Relaxed structures from a DFT study of these cases:
- Ti in place of one Si atom in the top plane of the Si-terminated tetragonal MoSi2(112) surface
- Ti in place of one Si atom 0.5 Å below the Si-terminated tetragonal MoSi2(112) surface
- Ti in place of one Si atom 2.5 Å below the Si-terminated tetragonal MoSi2(112) surface
- Ti in place of one Si atom 4.4 Å below the Si-terminated tetragonal MoSi2(112) surface

They can include metastable forms, forms that only their symmetry keeps from distorting, and reference structures, such as a clean host or a free molecule. Many lattices were held, and may come from another functional. Learned potentials proposed many of the starting structures, and made any amorphous part.

A slab (20 Mo, 47 Si and 1 Ti atoms), relaxed in rev-vdW-DF2 with the first 20 atoms held:
68
Lattice="9.0932 0 0 -4.5466 9.0856 0 0 0 24" pbc="T T F"
Si 2.273 3.452 5.5
Si 6.82 3.452 5.5
Si -2.273 7.995 5.5
Si 2.273 7.995 5.5
Si 0 2.289 6.172
Si 4.546 2.289 6.172
Si 0 6.832 6.172
Si 4.546 6.832 6.172
Mo 2.273 1.168 6.82
Mo 6.82 1.168 6.82
Mo -2.273 5.711 6.82
Mo 2.273 5.711 6.82
Si 0 0.047 7.468
Si 4.546 0.047 7.468
Si 0 4.59 7.468
Si 4.546 4.59 7.468
Si 2.273 3.426 8.141
Si 6.82 3.426 8.141
Si -2.273 7.969 8.141
Si 2.273 7.969 8.141
Mo 0.002 2.294 8.795
Mo 4.546 2.294 8.795
Mo 0 6.837 8.793
Mo 4.547 6.836 8.793
Si 2.273 1.159 9.399
Si 6.82 1.163 9.405
Si -2.274 5.705 9.404
Si 2.273 5.706 9.398
Si -0.001 0.008 10.101
Si 4.548 0.008 10.1
Si -0.002 4.549 10.101
Si 4.548 4.549 10.1
Mo 2.272 3.422 10.749
Mo 6.819 3.424 10.745
Mo -2.275 7.962 10.748
Mo 2.273 7.966 10.745
Si -0.001 2.305 11.435
Si 4.548 2.305 11.434
Si 0.001 6.846 11.429
Si 4.548 6.847 11.43
Si 2.273 1.142 12.056
Si 6.82 1.144 12.083
Si -2.274 5.674 12.081
Si 2.272 5.685 12.056
Mo 4.553 0.018 12.716
Mo 9.081 0.022 12.717
Mo -0.009 4.559 12.727
Mo 4.554 4.559 12.726
Si 2.273 3.411 13.299
Si 6.82 3.387 13.307
Si -2.264 7.935 13.303
Si 2.281 7.955 13.311
Si -0.02 6.817 14.155
Si 4.53 6.816 14.158
Si 0.009 2.322 14.264
Si 4.523 2.318 14.254
Mo 2.268 1.069 14.578
Mo 6.815 1.121 14.647
Mo 2.272 5.661 14.595
Mo -2.275 5.618 14.656
Si 4.477 0.02 15.316
Si 9.042 0.026 15.316
Si 0.024 4.599 15.397
Si 4.487 4.586 15.391
Si 6.771 3.334 15.779
Si -2.525 7.862 15.769
Si 2.013 7.858 15.78
Ti 2.228 3.239 15.881

A slab (20 Mo, 47 Si and 1 Ti atoms), relaxed in rev-vdW-DF2 with the first 20 atoms held:
68
Lattice="9.0932 0 0 -4.5466 9.0856 0 0 0 24" pbc="T T F"
Si 2.273 3.452 5.5
Si 6.82 3.452 5.5
Si -2.273 7.995 5.5
Si 2.273 7.995 5.5
Si 0 2.289 6.172
Si 4.546 2.289 6.172
Si 0 6.832 6.172
Si 4.546 6.832 6.172
Mo 2.273 1.168 6.82
Mo 6.82 1.168 6.82
Mo -2.273 5.711 6.82
Mo 2.273 5.711 6.82
Si 0 0.047 7.468
Si 4.546 0.047 7.468
Si 0 4.59 7.468
Si 4.546 4.59 7.468
Si 2.273 3.426 8.141
Si 6.82 3.426 8.141
Si -2.273 7.969 8.141
Si 2.273 7.969 8.141
Mo 0 2.294 8.788
Mo 4.547 2.292 8.802
Mo 0 6.838 8.799
Mo 4.547 6.836 8.797
Si 2.274 1.162 9.401
Si 6.819 1.163 9.402
Si -2.272 5.708 9.408
Si 2.273 5.708 9.408
Si 0 0.001 10.092
Si 4.547 0.005 10.103
Si 4.547 4.542 10.094
Si 0 4.556 10.094
Mo 2.273 3.426 10.76
Mo 6.819 3.426 10.76
Mo -2.28 7.97 10.757
Mo 2.281 7.97 10.757
Si 0 2.302 11.37
Si 4.546 2.304 11.427
Si 4.547 6.823 11.42
Si 0 6.852 11.444
Si 2.287 1.147 12.083
Si 6.807 1.147 12.083
Si -2.271 5.69 12.074
Si 2.271 5.69 12.075
Mo 0.001 0.005 12.695
Mo 4.547 0.014 12.722
Mo 4.547 4.543 12.738
Mo -0.001 4.555 12.689
Si 2.25 7.95 13.336
Si -2.249 7.95 13.337
Si 2.257 3.432 13.373
Si 6.834 3.431 13.373
Si 0 2.123 13.915
Si 4.547 2.282 14.142
Si 4.544 6.836 14.181
Si -0.002 6.785 14.341
Mo -2.296 5.671 14.638
Mo 2.294 5.671 14.638
Mo 2.265 1.149 14.665
Mo 6.829 1.149 14.665
Si 4.538 0.013 15.314
Ti -0.01 4.171 15.296
Si 4.546 4.594 15.33
Si 4.535 9.066 15.303
Si 2.488 3.396 15.925
Si 6.598 3.394 15.931
Si -2.353 7.893 15.862
Si 2.262 7.895 15.863

A slab (20 Mo, 47 Si and 1 Ti atoms), relaxed in rev-vdW-DF2 with the first 20 atoms held:
68
Lattice="9.0932 0 0 -4.5466 9.0856 0 0 0 24" pbc="T T F"
Si 2.273 3.452 5.5
Si 6.82 3.452 5.5
Si -2.273 7.995 5.5
Si 2.273 7.995 5.5
Si 0 2.289 6.172
Si 4.546 2.289 6.172
Si 0 6.832 6.172
Si 4.546 6.832 6.172
Mo 2.273 1.168 6.82
Mo 6.82 1.168 6.82
Mo -2.273 5.711 6.82
Mo 2.273 5.711 6.82
Si 0 0.047 7.468
Si 4.546 0.047 7.468
Si 0 4.59 7.468
Si 4.546 4.59 7.468
Si 2.273 3.426 8.141
Si 6.82 3.426 8.141
Si -2.273 7.969 8.141
Si 2.273 7.969 8.141
Mo 0 2.297 8.79
Mo 4.547 2.294 8.8
Mo 0 6.835 8.79
Mo 4.547 6.834 8.791
Si 2.273 1.161 9.405
Si 6.819 1.162 9.405
Si -2.275 5.701 9.401
Si 2.275 5.701 9.401
Si 0 0.003 10.097
Si 4.547 0.014 10.095
Si 4.547 4.546 10.096
Si 0 4.551 10.123
Mo -2.275 7.968 10.742
Mo 2.275 7.968 10.742
Mo 2.263 3.422 10.757
Mo 6.83 3.422 10.758
Si -0.001 2.297 11.399
Si -0.001 6.842 11.385
Si 4.546 6.83 11.422
Si 4.546 2.315 11.457
Si 2.296 1.14 12.093
Si 6.798 1.138 12.096
Si -2.261 5.684 12.06
Si 2.259 5.684 12.059
Mo 0.001 0.007 12.702
Mo 4.546 4.57 12.697
Mo -0.001 9.079 12.705
Mo -0.001 4.537 12.766
Si 2.388 3.409 13.336
Si 6.7 3.406 13.337
Si -2.313 7.948 13.322
Si 2.315 7.948 13.325
Si 0 6.822 13.922
Si 0.001 2.162 13.979
Si 4.545 6.84 14.251
Si 4.547 2.367 14.45
Mo -2.279 5.691 14.618
Mo 2.282 5.688 14.618
Mo 2.248 1.119 14.659
Mo 6.843 1.116 14.659
Si 4.539 0.044 15.3
Si 4.54 9.051 15.32
Si 4.548 4.614 15.368
Si -1.425 3.445 15.593
Si 1.438 3.441 15.603
Si -2.184 7.9 15.836
Si 2.123 7.897 15.84
Ti 0.008 5.636 16.075

A slab (20 Mo, 47 Si and 1 Ti atoms), relaxed in rev-vdW-DF2 with the first 20 atoms held:
68
Lattice="9.0932 0 0 -4.5466 9.0856 0 0 0 24" pbc="T T F"
Si 2.273 3.452 5.5
Si 6.82 3.452 5.5
Si -2.273 7.995 5.5
Si 2.273 7.995 5.5
Si 0 2.289 6.172
Si 4.546 2.289 6.172
Si 0 6.832 6.172
Si 4.546 6.832 6.172
Mo 2.273 1.168 6.82
Mo 6.82 1.168 6.82
Mo -2.273 5.711 6.82
Mo 2.273 5.711 6.82
Si 0 0.047 7.468
Si 4.546 0.047 7.468
Si 0 4.59 7.468
Si 4.546 4.59 7.468
Si 2.273 3.426 8.141
Si 6.82 3.426 8.141
Si -2.273 7.969 8.141
Si 2.273 7.969 8.141
Mo 0.002 2.296 8.791
Mo 4.546 2.297 8.787
Mo -0.002 6.836 8.783
Mo 4.549 6.836 8.791
Si 2.271 1.165 9.408
Si 6.822 1.164 9.404
Si -2.276 5.704 9.402
Si 2.275 5.7 9.403
Si 0 0.006 10.099
Si 4.547 0.014 10.085
Si 0.004 4.542 10.095
Si 4.545 4.548 10.103
Mo 6.825 3.422 10.738
Mo -2.277 7.973 10.747
Mo 2.275 7.964 10.732
Mo 2.271 3.421 10.768
Si 4.54 2.316 11.443
Si 0.002 6.834 11.381
Si 4.541 6.848 11.439
Si 0.013 2.298 11.451
Si 2.275 1.144 12.088
Si 6.819 1.133 12.062
Si -2.282 5.689 12.074
Si 2.278 5.67 12.071
Mo 4.555 -0.001 12.673
Mo -0.009 4.565 12.71
Mo 4.555 4.569 12.713
Mo 4.537 9.082 12.736
Si 6.852 3.397 13.296
Si 2.273 7.94 13.335
Si -2.286 7.955 13.351
Si 2.262 3.412 13.482
Si -0.033 6.817 13.974
Si 4.512 2.283 14.164
Si 4.548 6.79 14.186
Si 0.026 2.28 14.313
Mo 2.293 1.036 14.611
Mo 6.803 1.12 14.596
Mo -2.247 5.671 14.641
Mo 2.201 5.719 14.632
Si 0.007 0.005 15.309
Si -0.034 4.466 15.328
Si 4.375 4.552 15.342
Si 0.061 9.07 15.252
Si 6.527 3.341 15.73
Si -2.02 7.878 15.908
Si 2.394 7.961 15.91
Ti 0.253 6.703 16.521

A slab (20 Mo, 47 Si and 1 Ti atoms), relaxed in rev-vdW-DF2 with the first 20 atoms held:
68
Lattice="9.0932 0 0 -4.5466 9.0856 0 0 0 24" pbc="T T F"
Si 2.273 3.452 5.5
Si 6.82 3.452 5.5
Si -2.273 7.995 5.5
Si 2.273 7.995 5.5
Si 0 2.289 6.172
Si 4.546 2.289 6.172
Si 0 6.832 6.172
Si 4.546 6.832 6.172
Mo 2.273 1.168 6.82
Mo 6.82 1.168 6.82
Mo -2.273 5.711 6.82
Mo 2.273 5.711 6.82
Si 0 0.047 7.468
Si 4.546 0.047 7.468
Si 0 4.59 7.468
Si 4.546 4.59 7.468
Si 2.273 3.426 8.141
Si 6.82 3.426 8.141
Si -2.273 7.969 8.141
Si 2.273 7.969 8.141
Mo -0.001 2.297 8.79
Mo 4.549 2.297 8.788
Mo 0.003 6.834 8.796
Mo 4.544 6.834 8.796
Si 2.274 1.165 9.402
Si 6.82 1.158 9.399
Si -2.273 5.698 9.399
Si 2.273 5.705 9.411
Si -0.003 0.01 10.095
Si 4.553 0.012 10.091
Si 0.004 4.552 10.102
Si 4.542 4.552 10.1
Mo 2.27 3.412 10.749
Mo -2.271 7.967 10.704
Mo 6.821 3.425 10.75
Mo 2.272 7.961 10.753
Si 0.004 2.302 11.432
Si 4.543 2.306 11.432
Si -0.023 6.854 11.461
Si 4.577 6.852 11.464
Si 2.275 1.12 12.08
Si 6.822 1.134 12.082
Si -2.279 5.618 12.067
Si 2.277 5.68 12.08
Mo 4.57 0.044 12.691
Mo 9.076 0.032 12.701
Mo 0.012 4.543 12.729
Mo 4.532 4.538 12.724
Si 2.268 3.391 13.323
Si 6.818 3.386 13.325
Si 2.293 7.938 13.322
Ti -2.245 7.877 13.362
Si -0.017 2.269 14.188
Si 4.54 2.271 14.2
Si -0.006 6.776 14.246
Si 4.531 6.826 14.261
Mo 6.818 1.093 14.644
Mo 2.274 5.657 14.635
Mo 2.264 1.128 14.652
Mo -2.283 5.593 14.686
Si 9.052 0.024 15.334
Si -0.012 4.513 15.34
Si 4.5 4.528 15.323
Si -0.141 9.076 15.304
Si 2.186 3.316 15.835
Si 6.704 3.309 15.808
Si 1.928 7.868 15.803
Si -2.634 7.848 15.976

A slab (20 Mo, 47 Si and 1 Ti atoms), relaxed in rev-vdW-DF2 with the first 20 atoms held:
68
Lattice="9.0932 0 0 -4.5466 9.0856 0 0 0 24" pbc="T T F"
Si 2.273 3.452 5.5
Si 6.82 3.452 5.5
Si -2.273 7.995 5.5
Si 2.273 7.995 5.5
Si 0 2.289 6.172
Si 4.546 2.289 6.172
Si 0 6.832 6.172
Si 4.546 6.832 6.172
Mo 2.273 1.168 6.82
Mo 6.82 1.168 6.82
Mo -2.273 5.711 6.82
Mo 2.273 5.711 6.82
Si 0 0.047 7.468
Si 4.546 0.047 7.468
Si 0 4.59 7.468
Si 4.546 4.59 7.468
Si 2.273 3.426 8.141
Si 6.82 3.426 8.141
Si -2.273 7.969 8.141
Si 2.273 7.969 8.141
Mo -0.001 2.297 8.787
Mo 4.548 2.296 8.789
Mo 0.004 6.834 8.796
Mo 4.544 6.833 8.795
Si 2.272 1.165 9.402
Si 6.82 1.158 9.399
Si -2.273 5.698 9.399
Si 2.274 5.705 9.411
Si -0.005 0.012 10.09
Si 4.551 0.01 10.095
Si 0.006 4.552 10.101
Si 4.543 4.552 10.101
Mo 2.275 3.412 10.748
Mo -2.275 7.967 10.703
Mo 6.819 3.426 10.75
Mo 2.275 7.961 10.753
Si 0.003 2.307 11.432
Si 4.542 2.302 11.432
Si -0.031 6.852 11.464
Si 4.569 6.854 11.461
Si 2.273 1.12 12.08
Si 6.819 1.133 12.082
Si -2.271 5.617 12.068
Si 2.271 5.68 12.081
Mo -0.023 0.044 12.691
Mo 4.564 0.031 12.7
Mo 0.013 4.54 12.726
Mo 4.532 4.542 12.726
Si 2.277 3.39 13.321
Si 6.824 3.386 13.325
Si 2.254 7.938 13.322
Ti -2.303 7.876 13.361
Si -0.002 2.27 14.2
Si 4.557 2.271 14.19
Si 4.551 6.776 14.25
Si 0.015 6.825 14.262
Mo 6.822 1.094 14.645
Mo 2.274 5.656 14.635
Mo 2.285 1.128 14.65
Mo -2.268 5.594 14.688
Si 4.586 0.018 15.331
Si 0.016 4.527 15.328
Si 4.526 4.507 15.334
Si -4.406 9.073 15.303
Si 2.235 3.315 15.834
Si 6.801 3.312 15.81
Si 2.612 7.87 15.804
Si -1.927 7.853 15.977

A slab (20 Mo, 47 Si and 1 Ti atoms), relaxed in rev-vdW-DF2 with the first 20 atoms held:
68
Lattice="9.0932 0 0 -4.5466 9.0856 0 0 0 24" pbc="T T F"
Si 2.273 3.452 5.5
Si 6.82 3.452 5.5
Si -2.273 7.995 5.5
Si 2.273 7.995 5.5
Si 0 2.289 6.172
Si 4.546 2.289 6.172
Si 0 6.832 6.172
Si 4.546 6.832 6.172
Mo 2.273 1.168 6.82
Mo 6.82 1.168 6.82
Mo -2.273 5.711 6.82
Mo 2.273 5.711 6.82
Si 0 0.047 7.468
Si 4.546 0.047 7.468
Si 0 4.59 7.468
Si 4.546 4.59 7.468
Si 2.273 3.426 8.141
Si 6.82 3.426 8.141
Si -2.273 7.969 8.141
Si 2.273 7.969 8.141
Mo 0.001 2.294 8.781
Mo 4.547 2.288 8.792
Mo 0 6.824 8.791
Mo 4.546 6.842 8.788
Si 2.249 1.167 9.412
Si 6.845 1.168 9.412
Si -2.27 5.702 9.397
Si 2.27 5.702 9.398
Si 4.548 0.006 10.08
Si 0.001 0.051 10.135
Si -0.001 4.515 10.104
Si 4.547 4.544 10.092
Mo 2.292 3.437 10.739
Mo 6.8 3.437 10.739
Mo -2.267 7.951 10.738
Mo 2.266 7.952 10.739
Si 4.546 2.295 11.428
Si 4.548 6.824 11.398
Si 0.001 6.854 11.406
Ti 0.004 2.353 11.749
Si 2.303 1.097 12.063
Si 6.791 1.099 12.066
Si -2.291 5.693 12.077
Si 2.289 5.693 12.074
Mo 4.545 0.017 12.721
Mo 4.545 4.547 12.712
Mo -0.001 4.677 12.746
Mo 4.545 9.018 12.729
Si 2.228 3.389 13.297
Si 6.865 3.389 13.292
Si -2.268 7.929 13.306
Si 2.279 7.928 13.306
Si 4.537 2.296 14.183
Si -0.019 6.848 14.21
Si 4.531 6.798 14.19
Si -0.007 2.302 14.499
Mo 2.27 1.103 14.639
Mo 6.812 1.102 14.642
Mo -2.269 5.632 14.649
Mo 2.265 5.628 14.646
Si 4.5 0.034 15.333
Si 4.526 4.547 15.305
Si 4.487 9.047 15.339
Si -0.015 4.567 15.353
Si 2.271 3.317 15.808
Si 6.677 3.313 15.79
Si 2.037 7.848 15.777
Si -2.47 7.856 15.779
